Relaxed crystal structures

Ga2SnCl8 (C2/m), relaxed in optB86b-vdW:
{"group": "C2/m", "cell": {"a": 12.775, "b": 7.557, "c": 6.639, "beta": 102.22}, "sites": [["Ga", "4i", 0.1992, 0, 0.6675], ["Sn", "2a", 0, 0, 0], ["Cl", "4i", 0.1829, 0, 0.3258], ["Cl", "4i", 0.3696, 0, 0.7916], ["Cl", "8j", 0.1094, 0.2278, 0.7595]]}

SnCl2 (Pnma), relaxed in optB86b-vdW:
{"group": "Pnma", "cell": {"a": 7.712, "b": 4.375, "c": 9.202}, "sites": [["Sn", "4c", 0.2321, 0.25, 0.0778], ["Cl", "4c", 0.1427, 0.25, 0.4213], ["Cl", "4c", 0.0202, 0.25, 0.8445]]}

Cs2SnCl6 (Fm-3m), relaxed in optB86b-vdW:
{"group": "Fm-3m", "cell": {"a": 10.312}, "sites": [["Sn", "4a", 0, 0, 0], ["Cs", "8c", 0.25, 0.25, 0.25], ["Cl", "24e", 0.2395, 0, 0]]}

CsGaCl4 (I41/a), relaxed in optB86b-vdW:
{"group": "I4_1/a", "origin": 2, "cell": {"a": 6.87, "c": 16.902}, "sites": [["Ga", "4a", 0, 0.25, 0.125], ["Cs", "4b", 0, 0.25, 0.625], ["Cl", "16f", 0.1002, 0.0068, 0.1995]]}

RaGa2Cl8 (I-4), relaxed in optB86b-vdW:
{"group": "I-4", "cell": {"a": 6.629, "c": 14.924}, "sites": [["Ga", "2a", 0, 0, 0], ["Ra", "2b", 0, 0, 0.5], ["Ga", "2d", 0, 0.5, 0.75], ["Cl", "8g", 0.1275, 0.7553, 0.083], ["Cl", "8g", 0.8493, 0.7387, 0.6716]]}

CsGaCl4 (P21/m), relaxed in optB86b-vdW:
{"group": "P2_1/m", "cell": {"a": 6.161, "b": 7.162, "c": 8.85, "beta": 109.13}, "sites": [["Cs", "2e", 0.3439, 0.25, 0.2553], ["Ga", "2e", 0.2075, 0.25, 0.735], ["Cl", "2e", 0.9447, 0.25, 0.4979], ["Cl", "2e", 0.5441, 0.25, 0.6936], ["Cl", "4f", 0.1917, 0.0012, 0.8772]]}

TlGaCl4 (I41/a), relaxed in optB86b-vdW:
{"group": "I4_1/a", "origin": 2, "cell": {"a": 6.666, "c": 15.737}, "sites": [["Ga", "4a", 0, 0.25, 0.125], ["Tl", "4b", 0, 0.25, 0.625], ["Cl", "16f", 0.1325, 0.0101, 0.2036]]}

CsGaCl4 (Pmn21), relaxed in optB86b-vdW:
{"group": "Pmn2_1", "cell": {"a": 7.018, "b": 6.275, "c": 9.08}, "sites": [["Cs", "2a", 0, 0.5707, 0.438], ["Ga", "2a", 0, 0.9033, 0.0265], ["Cl", "2a", 0, 0.7346, 0.8147], ["Cl", "2a", 0, 0.2538, 1.0182], ["Cl", "4b", 0.2549, 0.8049, 0.1512]]}

RaGa2Cl8 (P422), relaxed in optB86b-vdW:
{"group": "P422", "cell": {"a": 7.943, "c": 5.7}, "sites": [["Ra", "1a", 0, 0, 0], ["Ga", "2e", 0.5, 0, 0], ["Cl", "8p", 0.3393, 0.1482, 0.2404]]}

CsGaCl4 (I-4), relaxed in optB86b-vdW:
{"group": "I-4", "cell": {"a": 8.242, "c": 5.251}, "sites": [["Cs", "2a", 0, 0, 0], ["Ga", "2c", 0, 0.5, 0.25], ["Cl", "8g", 0.1056, 0.3038, 0.4822]]}

CsGaCl4 (Cc), relaxed in optB86b-vdW:
{"group": "Cc", "cell": {"a": 6.21, "b": 16.86, "c": 7.219, "beta": 100.58}, "sites": [["Cs", "4a", 0, 0.1207, 0], ["Ga", "4a", 0.093, 0.3804, 0.9408], ["Cl", "4a", 0.0063, 0.3191, 0.1852], ["Cl", "4a", 0.027, 0.2995, 0.696], ["Cl", "4a", 0.4227, 0.0073, 0.3635], ["Cl", "4a", 0.4484, 0.4078, 0.9981]]}
